Relaxed structures: Nb2CSe2

In a sheet of Nb2CSe2, one C atom in 9 was replaced by N, Si or P. All runs used one cell of 45 atoms, in which the atoms and the in-plane lattice relaxed.

A sheet of Nb2CSe2, relaxed in r2SCAN:
45
Lattice="10.0039 0 0 -5.0019 8.6636 0 0 0 18.9798" pbc="T T F"
Se 1.667 0.963 6.545
Se 5.002 0.963 6.545
Se 8.337 0.963 6.545
Se 0 3.85 6.545
Se 3.335 3.85 6.545
Se 6.669 3.85 6.545
Se -1.667 6.738 6.545
Se 1.667 6.738 6.545
Se 5.002 6.738 6.545
Nb 0 1.925 8.331
Nb 3.335 1.925 8.331
Nb 6.669 1.925 8.331
Nb -1.667 4.813 8.331
Nb 1.667 4.813 8.331
Nb 5.002 4.813 8.331
Nb -3.335 7.701 8.331
Nb 0 7.701 8.331
Nb 3.335 7.701 8.331
C 0 0 9.49
C 3.335 0 9.49
C 6.669 0 9.49
C -1.667 2.888 9.49
C 1.667 2.888 9.49
C 5.002 2.888 9.49
C -3.335 5.776 9.49
C 0 5.776 9.49
C 3.335 5.776 9.49
Nb 1.667 0.963 10.649
Nb 5.002 0.963 10.649
Nb 8.337 0.963 10.649
Nb 0 3.85 10.649
Nb 3.335 3.85 10.649
Nb 6.669 3.85 10.649
Nb -1.667 6.738 10.649
Nb 1.667 6.738 10.649
Nb 5.002 6.738 10.649
Se 0 1.925 12.435
Se 3.335 1.925 12.435
Se 6.669 1.925 12.435
Se -1.667 4.813 12.435
Se 1.667 4.813 12.435
Se 5.002 4.813 12.435
Se -3.335 7.701 12.435
Se 0 7.701 12.435
Se 3.335 7.701 12.435

A sheet of Nb2CSe2, relaxed in PBEsol:
45
Lattice="9.859 0 0 -4.9295 8.5382 0 0 0 18.9798" pbc="T T F"
Se 1.643 0.949 6.533
Se 4.93 0.949 6.533
Se 8.216 0.949 6.533
Se 0 3.795 6.533
Se 3.286 3.795 6.533
Se 6.573 3.795 6.533
Se -1.643 6.641 6.533
Se 1.643 6.641 6.533
Se 4.93 6.641 6.533
Nb 0 1.897 8.334
Nb 3.286 1.897 8.334
Nb 6.573 1.897 8.334
Nb -1.643 4.743 8.334
Nb 1.643 4.743 8.334
Nb 4.93 4.743 8.334
Nb -3.286 7.589 8.334
Nb 0 7.589 8.334
Nb 3.286 7.589 8.334
C 0 0 9.49
C 3.286 0 9.49
C 6.573 0 9.49
C -1.643 2.846 9.49
C 1.643 2.846 9.49
C 4.93 2.846 9.49
C -3.286 5.692 9.49
C 0 5.692 9.49
C 3.286 5.692 9.49
Nb 1.643 0.949 10.646
Nb 4.93 0.949 10.646
Nb 8.216 0.949 10.646
Nb 0 3.795 10.646
Nb 3.286 3.795 10.646
Nb 6.573 3.795 10.646
Nb -1.643 6.641 10.646
Nb 1.643 6.641 10.646
Nb 4.93 6.641 10.646
Se 0 1.897 12.447
Se 3.286 1.897 12.447
Se 6.573 1.897 12.447
Se -1.643 4.743 12.447
Se 1.643 4.743 12.447
Se 4.93 4.743 12.447
Se -3.286 7.589 12.447
Se 0 7.589 12.447
Se 3.286 7.589 12.447

A sheet of Nb2CSe2, relaxed in HSE06:
45
Lattice="9.9132 0 0 -4.9566 8.585 0 0 0 18.9798" pbc="T T F"
Se 1.652 0.954 6.551
Se 4.957 0.954 6.551
Se 8.261 0.954 6.551
Se 0 3.816 6.551
Se 3.304 3.816 6.551
Se 6.609 3.816 6.551
Se -1.652 6.677 6.551
Se 1.652 6.677 6.551
Se 4.957 6.677 6.551
Nb 0 1.908 8.336
Nb 3.304 1.908 8.336
Nb 6.609 1.908 8.336
Nb -1.652 4.769 8.336
Nb 1.652 4.769 8.336
Nb 4.957 4.769 8.336
Nb -3.304 7.631 8.336
Nb 0 7.631 8.336
Nb 3.304 7.631 8.336
C 0 0 9.49
C 3.304 0 9.49
C 6.609 0 9.49
C -1.652 2.862 9.49
C 1.652 2.862 9.49
C 4.957 2.862 9.49
C -3.304 5.723 9.49
C 0 5.723 9.49
C 3.304 5.723 9.49
Nb 1.652 0.954 10.644
Nb 4.957 0.954 10.644
Nb 8.261 0.954 10.644
Nb 0 3.816 10.644
Nb 3.304 3.816 10.644
Nb 6.609 3.816 10.644
Nb -1.652 6.677 10.644
Nb 1.652 6.677 10.644
Nb 4.957 6.677 10.644
Se 0 1.908 12.429
Se 3.304 1.908 12.429
Se 6.609 1.908 12.429
Se -1.652 4.769 12.429
Se 1.652 4.769 12.429
Se 4.957 4.769 12.429
Se -3.304 7.631 12.429
Se 0 7.631 12.429
Se 3.304 7.631 12.429

A sheet of Nb2CSe2, relaxed in HISS:
45
Lattice="9.9049 0 0 -4.9524 8.5779 0 0 0 18.9798" pbc="T T F"
Se 1.651 0.953 6.57
Se 4.952 0.953 6.57
Se 8.254 0.953 6.57
Se 0 3.812 6.57
Se 3.302 3.812 6.57
Se 6.603 3.812 6.57
Se -1.651 6.672 6.57
Se 1.651 6.672 6.57
Se 4.952 6.672 6.57
Nb 0 1.906 8.341
Nb 3.302 1.906 8.341
Nb 6.603 1.906 8.341
Nb -1.651 4.765 8.341
Nb 1.651 4.765 8.341
Nb 4.952 4.765 8.341
Nb -3.302 7.625 8.341
Nb 0 7.625 8.341
Nb 3.302 7.625 8.341
C 0 0 9.49
C 3.302 0 9.49
C 6.603 0 9.49
C -1.651 2.859 9.49
C 1.651 2.859 9.49
C 4.952 2.859 9.49
C -3.302 5.719 9.49
C 0 5.719 9.49
C 3.302 5.719 9.49
Nb 1.651 0.953 10.639
Nb 4.952 0.953 10.639
Nb 8.254 0.953 10.639
Nb 0 3.812 10.639
Nb 3.302 3.812 10.639
Nb 6.603 3.812 10.639
Nb -1.651 6.672 10.639
Nb 1.651 6.672 10.639
Nb 4.952 6.672 10.639
Se 0 1.906 12.41
Se 3.302 1.906 12.41
Se 6.603 1.906 12.41
Se -1.651 4.765 12.41
Se 1.651 4.765 12.41
Se 4.952 4.765 12.41
Se -3.302 7.625 12.41
Se 0 7.625 12.41
Se 3.302 7.625 12.41

N substituting for C in a sheet of Nb2CSe2, 1 in 9, relaxed in r2SCAN (doubtful: the cells may differ in a second way, such as a distortion that only some of them made, so their differences needn't come from the stated change):
45
Lattice="10.0091 0 0 -5.0045 8.6681 0 0 0 18.9798" pbc="T T F"
Se 5.005 0.964 6.544
Se 3.337 3.852 6.544
Se 6.672 3.852 6.544
Se 1.659 0.958 6.557
Se 8.35 0.958 6.557
Se 0 3.842 6.558
Se -1.678 6.747 6.558
Se 1.678 6.747 6.558
Se 5.005 6.752 6.557
Nb 3.301 1.906 8.326
Nb 6.708 1.906 8.326
Nb 0 1.982 8.344
Nb -1.702 4.796 8.333
Nb 1.702 4.796 8.333
Nb 5.005 4.856 8.326
Nb -3.288 7.677 8.344
Nb 0 7.744 8.333
Nb 3.288 7.677 8.344
N 0 0 9.49
C 3.345 0 9.49
C 6.664 0 9.49
C -1.673 2.897 9.49
C 1.673 2.897 9.49
C 5.005 2.889 9.487
C -3.332 5.771 9.49
C 0 5.779 9.493
C 3.332 5.771 9.49
Nb 5.005 0.924 10.647
Nb 1.716 0.991 10.636
Nb 8.293 0.991 10.636
Nb 3.303 3.872 10.647
Nb 6.706 3.872 10.647
Nb 5.005 6.686 10.636
Nb 0 3.812 10.654
Nb -1.703 6.762 10.654
Nb 1.703 6.762 10.654
Se 0 1.916 12.423
Se 3.327 1.921 12.422
Se 6.682 1.921 12.422
Se -1.667 4.816 12.435
Se 1.667 4.816 12.435
Se 5.005 4.826 12.422
Se -3.345 7.71 12.423
Se 0 7.704 12.435
Se 3.345 7.71 12.423

N substituting for C in a sheet of Nb2CSe2, 1 in 9, relaxed in PBEsol:
45
Lattice="9.8595 0 0 -4.9298 8.5386 0 0 0 18.9798" pbc="T T F"
Se 1.636 0.945 6.541
Se 4.93 0.949 6.532
Se 8.223 0.945 6.541
Se 0 3.782 6.545
Se 3.287 3.795 6.532
Se 6.573 3.795 6.532
Se -1.654 6.647 6.545
Se 1.654 6.647 6.545
Se 4.93 6.649 6.541
Nb 0 1.917 8.349
Nb 3.275 1.891 8.331
Nb 6.584 1.891 8.331
Nb -1.654 4.738 8.336
Nb 1.654 4.738 8.336
Nb 4.93 4.756 8.331
Nb -3.27 7.58 8.349
Nb 0 7.602 8.336
Nb 3.27 7.58 8.349
N 0 0 9.49
C 3.293 0 9.49
C 6.566 0 9.49
C 4.93 2.846 9.487
C -1.647 2.852 9.49
C 1.647 2.852 9.49
C -3.283 5.687 9.49
C 0 5.692 9.493
C 3.283 5.687 9.49
Nb 4.93 0.937 10.644
Nb 1.66 0.958 10.631
Nb 8.2 0.958 10.631
Nb 0 3.782 10.649
Nb 3.276 3.801 10.644
Nb 6.583 3.801 10.644
Nb -1.654 6.648 10.649
Nb 1.654 6.648 10.649
Nb 4.93 6.622 10.631
Se 0 1.89 12.439
Se 3.276 1.891 12.435
Se 6.584 1.891 12.435
Se -1.643 4.744 12.447
Se 1.643 4.744 12.447
Se 4.93 4.756 12.435
Se -3.293 7.594 12.439
Se 0 7.59 12.447
Se 3.293 7.594 12.439

N substituting for C in a sheet of Nb2CSe2, 1 in 9, relaxed in HSE06 (doubtful: the cells may differ in a second way, such as a distortion that only some of them made, so their differences needn't come from the stated change):
45
Lattice="9.9377 0 0 -4.9689 8.6063 0 0 0 18.9798" pbc="T T F"
Se 1.646 0.95 6.565
Se 4.969 0.96 6.555
Se 8.292 0.95 6.565
Se 0 3.817 6.568
Se 3.316 3.823 6.555
Se 6.622 3.823 6.555
Se -1.664 6.698 6.568
Se 1.664 6.698 6.568
Se 4.969 6.706 6.565
Nb 3.255 1.879 8.329
Nb 6.683 1.879 8.329
Nb 0 1.99 8.345
Nb -1.711 4.75 8.336
Nb 1.711 4.75 8.336
Nb 4.969 4.848 8.329
Nb -3.246 7.611 8.345
Nb 3.246 7.611 8.345
Nb 0 7.713 8.336
N 0 0 9.49
C 3.322 0 9.49
C 6.616 0 9.49
C -1.661 2.877 9.49
C 1.661 2.877 9.49
C 4.969 2.869 9.488
C -3.308 5.73 9.49
C 0 5.738 9.492
C 3.308 5.73 9.49
Nb 4.969 0.893 10.644
Nb 1.723 0.995 10.635
Nb 8.214 0.995 10.635
Nb 3.258 3.857 10.644
Nb 6.68 3.857 10.644
Nb 4.969 6.616 10.635
Nb 0 3.758 10.65
Nb -1.714 6.727 10.65
Nb 1.714 6.727 10.65
Se 0 1.901 12.415
Se 3.305 1.908 12.412
Se 6.632 1.908 12.412
Se -1.653 4.783 12.425
Se 1.653 4.783 12.425
Se 4.969 4.79 12.412
Se 0 7.646 12.425
Se -3.323 7.656 12.415
Se 3.323 7.656 12.415

N substituting for C in a sheet of Nb2CSe2, 1 in 9, relaxed in HISS (doubtful: the cells may differ in a second way, such as a distortion that only some of them made, so their differences needn't come from the stated change):
45
Lattice="9.9363 0 0 -4.9681 8.6051 0 0 0 18.9798" pbc="T T F"
Se 1.645 0.95 6.586
Se 8.291 0.95 6.586
Se 4.968 0.96 6.577
Se 0 3.818 6.589
Se 3.315 3.823 6.577
Se 6.621 3.823 6.577
Se -1.661 6.696 6.589
Se 1.661 6.696 6.589
Se 4.968 6.705 6.586
Nb 3.242 1.872 8.331
Nb 6.694 1.872 8.331
Nb 0 2.007 8.343
Nb -1.723 4.742 8.338
Nb 1.723 4.742 8.338
Nb 4.968 4.862 8.331
Nb -3.23 7.602 8.343
Nb 3.23 7.602 8.343
Nb 0 7.726 8.338
N 0 0 9.49
C 3.321 0 9.49
C 6.615 0 9.49
C -1.66 2.876 9.49
C 1.66 2.876 9.49
C 4.968 2.868 9.488
C -3.308 5.729 9.49
C 0 5.737 9.492
C 3.308 5.729 9.49
Nb 4.968 0.879 10.641
Nb 1.738 1.003 10.637
Nb 8.198 1.003 10.637
Nb 0 3.743 10.649
Nb 3.245 3.863 10.641
Nb 6.691 3.863 10.641
Nb 4.968 6.598 10.637
Nb -1.726 6.733 10.649
Nb 1.726 6.733 10.649
Se 0 1.9 12.394
Se 3.307 1.909 12.391
Se 6.629 1.909 12.391
Se -1.653 4.782 12.403
Se 1.653 4.782 12.403
Se 4.968 4.787 12.391
Se 0 7.645 12.403
Se -3.323 7.655 12.394
Se 3.323 7.655 12.394

Si substituting for C in a sheet of Nb2CSe2, 1 in 9, relaxed in r2SCAN:
45
Lattice="10.1307 0 0 -5.0654 8.7735 0 0 0 18.9798" pbc="T T F"
Se 0 3.963 6.495
Se -1.633 6.792 6.495
Se 1.633 6.792 6.495
Se 1.691 0.976 6.582
Se 5.065 0.986 6.556
Se 8.439 0.976 6.582
Se 3.387 3.894 6.556
Se 6.744 3.894 6.556
Se 5.065 6.821 6.582
Nb 3.351 1.935 8.323
Nb 6.78 1.935 8.323
Nb 0 2.182 8.272
Nb -1.75 4.839 8.327
Nb 1.75 4.839 8.327
Nb 5.065 4.904 8.323
Nb -3.176 7.682 8.272
Nb 3.176 7.682 8.272
Nb 0 7.87 8.327
Si 0 0 9.49
C 3.407 0 9.49
C 6.724 0 9.49
C 5.065 2.924 9.485
C -1.703 2.95 9.49
C 1.703 2.95 9.49
C -3.362 5.823 9.49
C 0 5.849 9.495
C 3.362 5.823 9.49
Nb 5.065 0.904 10.653
Nb 1.89 1.091 10.708
Nb 8.241 1.091 10.708
Nb 0 3.87 10.657
Nb 3.315 3.935 10.653
Nb 6.815 3.935 10.653
Nb 5.065 6.591 10.708
Nb -1.714 6.839 10.657
Nb 1.714 6.839 10.657
Se 0 1.953 12.398
Se -1.679 4.88 12.423
Se 1.679 4.88 12.423
Se -3.374 7.797 12.398
Se 0 7.788 12.423
Se 3.374 7.797 12.398
Se 3.432 1.982 12.485
Se 6.699 1.982 12.485
Se 5.065 4.81 12.485

Si substituting for C in a sheet of Nb2CSe2, 1 in 9, relaxed in PBEsol:
45
Lattice="9.9771 0 0 -4.9886 8.6404 0 0 0 18.9798" pbc="T T F"
Se 4.989 0.972 6.545
Se 3.336 3.834 6.545
Se 6.641 3.834 6.545
Se 0 3.907 6.481
Se -1.605 6.687 6.481
Se 1.605 6.687 6.481
Se 1.662 0.96 6.568
Se 8.315 0.96 6.568
Se 4.989 6.721 6.568
Nb 3.313 1.913 8.328
Nb 6.664 1.913 8.328
Nb 0 2.141 8.271
Nb -1.701 4.778 8.334
Nb 1.701 4.778 8.334
Nb 4.989 4.815 8.328
Nb -3.134 7.57 8.271
Nb 3.134 7.57 8.271
Nb 0 7.725 8.334
Si 0 0 9.49
C 3.355 0 9.49
C 6.623 0 9.49
C -1.677 2.905 9.49
C 1.677 2.905 9.49
C 4.989 2.88 9.483
C -3.311 5.735 9.49
C 3.311 5.735 9.49
C 0 5.76 9.496
Nb 4.989 0.916 10.646
Nb 3.287 3.862 10.646
Nb 6.69 3.862 10.646
Nb 1.854 1.07 10.709
Nb 8.123 1.07 10.709
Nb 0 3.825 10.652
Nb 4.989 6.499 10.709
Nb -1.676 6.728 10.652
Nb 1.676 6.728 10.652
Se 0 1.919 12.412
Se -1.652 4.806 12.435
Se 1.652 4.806 12.435
Se -3.327 7.681 12.412
Se 0 7.668 12.435
Se 3.327 7.681 12.412
Se 3.384 1.954 12.499
Se 6.593 1.954 12.499
Se 4.989 4.733 12.499

Si substituting for C in a sheet of Nb2CSe2, 1 in 9, relaxed in HSE06 (doubtful: the cells may differ in a second way, such as a distortion that only some of them made, so their differences needn't come from the stated change):
45
Lattice="10.0554 0 0 -5.0277 8.7083 0 0 0 18.9798" pbc="T T F"
Se 0 3.937 6.505
Se -1.618 6.74 6.505
Se 1.618 6.74 6.505
Se 1.675 0.967 6.593
Se 5.028 0.983 6.565
Se 8.38 0.967 6.593
Se 3.366 3.862 6.565
Se 6.69 3.862 6.565
Se 5.028 6.774 6.593
Nb 3.312 1.912 8.329
Nb 6.743 1.912 8.329
Nb 0 2.177 8.276
Nb -1.754 4.793 8.326
Nb 1.754 4.793 8.326
Nb 5.028 4.884 8.329
Nb -3.142 7.62 8.276
Nb 3.142 7.62 8.276
Nb 0 7.831 8.326
Si 0 0 9.49
C 3.382 0 9.49
C 6.673 0 9.49
C -1.691 2.929 9.49
C 1.691 2.929 9.49
C 5.028 2.903 9.486
C -3.337 5.779 9.49
C 0 5.806 9.494
C 3.337 5.779 9.49
Nb 5.028 0.877 10.654
Nb 1.885 1.089 10.704
Nb 8.17 1.089 10.704
Nb 0 3.825 10.651
Nb 3.273 3.916 10.654
Nb 6.782 3.916 10.654
Nb 5.028 6.531 10.704
Nb -1.716 6.796 10.651
Nb 1.716 6.796 10.651
Se 0 1.934 12.387
Se -1.662 4.846 12.415
Se 1.662 4.846 12.415
Se -3.353 7.741 12.387
Se 0 7.725 12.415
Se 3.352 7.741 12.387
Se 3.41 1.969 12.475
Se 6.646 1.969 12.475
Se 5.028 4.771 12.475

Si substituting for C in a sheet of Nb2CSe2, 1 in 9, relaxed in HISS (doubtful: the cells may differ in a second way, such as a distortion that only some of them made, so their differences needn't come from the stated change):
45
Lattice="10.0521 0 0 -5.026 8.7053 0 0 0 18.9798" pbc="T T F"
Se 0 3.935 6.524
Se -1.618 6.738 6.524
Se 1.618 6.738 6.524
Se 1.675 0.967 6.615
Se 5.026 0.983 6.583
Se 8.377 0.967 6.615
Se 3.364 3.861 6.583
Se 6.688 3.861 6.583
Se 5.026 6.771 6.615
Nb 3.305 1.908 8.33
Nb 6.747 1.908 8.33
Nb 0 2.183 8.281
Nb -1.765 4.785 8.325
Nb 1.765 4.785 8.325
Nb 5.026 4.889 8.33
Nb -3.135 7.614 8.281
Nb 3.135 7.614 8.281
Nb 0 7.842 8.325
Si 0 0 9.49
C 3.382 0 9.49
C 6.67 0 9.49
C -1.691 2.929 9.49
C 1.691 2.929 9.49
C 5.026 2.902 9.486
C -3.335 5.776 9.49
C 0 5.804 9.494
C 3.335 5.776 9.49
Nb 0 3.816 10.65
Nb -1.721 6.797 10.65
Nb 1.721 6.797 10.65
Nb 5.026 0.864 10.654
Nb 1.891 1.092 10.699
Nb 8.161 1.092 10.699
Nb 3.261 3.921 10.654
Nb 6.791 3.921 10.654
Nb 5.026 6.522 10.699
Se 0 1.934 12.365
Se -1.662 4.844 12.397
Se 1.662 4.844 12.397
Se -3.351 7.738 12.365
Se 0 7.722 12.397
Se 3.351 7.738 12.365
Se 3.408 1.967 12.455
Se 6.644 1.967 12.455
Se 5.026 4.77 12.455

P substituting for C in a sheet of Nb2CSe2, 1 in 9, relaxed in r2SCAN:
45
Lattice="10.1285 0 0 -5.0642 8.7715 0 0 0 18.9798" pbc="T T F"
Se 0 3.949 6.509
Se -1.645 6.797 6.509
Se 1.645 6.797 6.509
Se 1.692 0.977 6.581
Se 5.064 0.983 6.557
Se 8.437 0.977 6.581
Se 3.383 3.894 6.557
Se 6.745 3.894 6.557
Se 5.064 6.818 6.581
Nb 3.346 1.932 8.325
Nb 6.782 1.932 8.325
Nb 0 2.174 8.283
Nb -1.753 4.836 8.331
Nb 1.753 4.836 8.331
Nb 5.064 4.908 8.325
Nb -3.181 7.684 8.283
Nb 3.181 7.684 8.283
Nb 0 7.872 8.331
P 0 0 9.49
C 3.412 0 9.49
C 6.716 0 9.49
C 5.064 2.924 9.48
C -1.706 2.955 9.49
C 1.706 2.955 9.49
C -3.358 5.816 9.49
C 0 5.848 9.5
C 3.358 5.816 9.49
Nb 5.064 0.9 10.649
Nb 3.312 3.936 10.649
Nb 6.817 3.936 10.649
Nb 1.883 1.087 10.696
Nb 8.245 1.087 10.696
Nb 0 3.864 10.655
Nb 5.064 6.597 10.696
Nb -1.718 6.84 10.655
Nb 1.718 6.84 10.655
Se 0 1.953 12.399
Se -1.681 4.877 12.423
Se 1.681 4.877 12.423
Se -3.373 7.795 12.399
Se 0 7.789 12.423
Se 3.373 7.795 12.399
Se 3.42 1.974 12.471
Se 6.709 1.974 12.471
Se 5.064 4.823 12.471

P substituting for C in a sheet of Nb2CSe2, 1 in 9, relaxed in PBEsol:
45
Lattice="9.9647 0 0 -4.9824 8.6297 0 0 0 18.9798" pbc="T T F"
Se 4.982 0.967 6.542
Se 3.328 3.832 6.542
Se 6.637 3.832 6.542
Se 0 3.886 6.493
Se -1.617 6.687 6.493
Se 1.617 6.687 6.493
Se 1.661 0.959 6.562
Se 8.304 0.959 6.562
Se 4.982 6.711 6.562
Nb 3.306 1.909 8.328
Nb 6.659 1.909 8.328
Nb 0 2.12 8.288
Nb -1.698 4.773 8.336
Nb 1.698 4.773 8.336
Nb 4.982 4.812 8.328
Nb -3.146 7.57 8.288
Nb 3.146 7.57 8.288
Nb 0 7.714 8.336
P 0 0 9.49
C 3.357 0 9.49
C 6.607 0 9.49
C -1.679 2.908 9.49
C 1.679 2.908 9.49
C 4.982 2.877 9.478
C -3.304 5.722 9.49
C 3.304 5.722 9.49
C 0 5.753 9.501
Nb 4.982 0.915 10.643
Nb 3.284 3.857 10.643
Nb 6.681 3.857 10.643
Nb 1.836 1.06 10.692
Nb 8.129 1.06 10.692
Nb 0 3.817 10.652
Nb 4.982 6.509 10.692
Nb -1.676 6.721 10.652
Nb 1.676 6.721 10.652
Se 0 1.918 12.418
Se -1.654 4.798 12.438
Se 1.654 4.798 12.438
Se -3.321 7.671 12.418
Se 0 7.663 12.438
Se 3.321 7.671 12.418
Se 3.366 1.943 12.487
Se 6.599 1.943 12.487
Se 4.982 4.743 12.487

P substituting for C in a sheet of Nb2CSe2, 1 in 9, relaxed in HSE06 (doubtful: the cells may differ in a second way, such as a distortion that only some of them made, so their differences needn't come from the stated change):
45
Lattice="10.0513 0 0 -5.0257 8.7047 0 0 0 18.9798" pbc="T T F"
Se 0 3.922 6.519
Se -1.629 6.744 6.519
Se 1.629 6.744 6.519
Se 1.676 0.968 6.591
Se 5.026 0.978 6.566
Se 8.375 0.968 6.591
Se 3.36 3.863 6.566
Se 6.691 3.863 6.566
Se 5.026 6.769 6.591
Nb 3.309 1.91 8.331
Nb 6.743 1.91 8.331
Nb 0 2.167 8.287
Nb -1.753 4.791 8.332
Nb 1.753 4.791 8.332
Nb 5.026 4.884 8.331
Nb -3.149 7.621 8.287
Nb 3.149 7.621 8.287
Nb 0 7.828 8.332
P 0 0 9.49
C 3.386 0 9.49
C 6.665 0 9.49
C -1.693 2.932 9.49
C 1.693 2.932 9.49
C 5.026 2.902 9.481
C -3.333 5.772 9.49
C 0 5.803 9.499
C 3.333 5.772 9.49
Nb 5.026 0.877 10.648
Nb 0 3.82 10.649
Nb 3.272 3.914 10.648
Nb 6.779 3.914 10.648
Nb -1.717 6.794 10.649
Nb 1.717 6.794 10.649
Nb 1.876 1.083 10.693
Nb 8.175 1.083 10.693
Nb 5.026 6.538 10.693
Se 0 1.936 12.389
Se -1.666 4.842 12.414
Se 1.666 4.842 12.414
Se -3.349 7.737 12.389
Se 0 7.726 12.414
Se 3.349 7.737 12.389
Se 3.396 1.961 12.461
Se 6.655 1.961 12.461
Se 5.026 4.783 12.461

P substituting for C in a sheet of Nb2CSe2, 1 in 9, relaxed in HISS (doubtful: the cells may differ in a second way, such as a distortion that only some of them made, so their differences needn't come from the stated change):
45
Lattice="10.0445 0 0 -5.0223 8.6988 0 0 0 18.9798" pbc="T T F"
Se 0 3.919 6.536
Se -1.629 6.739 6.536
Se 1.629 6.739 6.536
Se 1.676 0.967 6.61
Se 5.022 0.978 6.582
Se 8.369 0.967 6.61
Se 3.358 3.861 6.582
Se 6.687 3.861 6.582
Se 5.022 6.764 6.61
Nb 3.302 1.907 8.333
Nb 6.742 1.907 8.333
Nb 0 2.171 8.288
Nb -1.758 4.784 8.333
Nb 1.758 4.784 8.333
Nb 5.022 4.886 8.333
Nb -3.142 7.613 8.288
Nb 3.142 7.613 8.288
Nb 0 7.83 8.333
P 0 0 9.49
C 3.384 0 9.49
C 6.661 0 9.49
C -1.692 2.93 9.49
C 1.692 2.93 9.49
C 5.022 2.9 9.48
C -3.33 5.768 9.49
C 0 5.799 9.499
C 3.33 5.768 9.49
Nb 5.022 0.869 10.647
Nb 0 3.813 10.647
Nb 3.264 3.915 10.647
Nb 6.781 3.915 10.647
Nb -1.72 6.792 10.647
Nb 1.72 6.792 10.647
Nb 1.88 1.085 10.692
Nb 8.164 1.085 10.692
Nb 5.022 6.528 10.692
Se 0 1.935 12.37
Se 3.394 1.959 12.444
Se 6.651 1.959 12.444
Se -1.665 4.838 12.398
Se 1.665 4.838 12.398
Se 5.022 4.78 12.444
Se -3.347 7.731 12.37
Se 0 7.721 12.398
Se 3.347 7.731 12.37
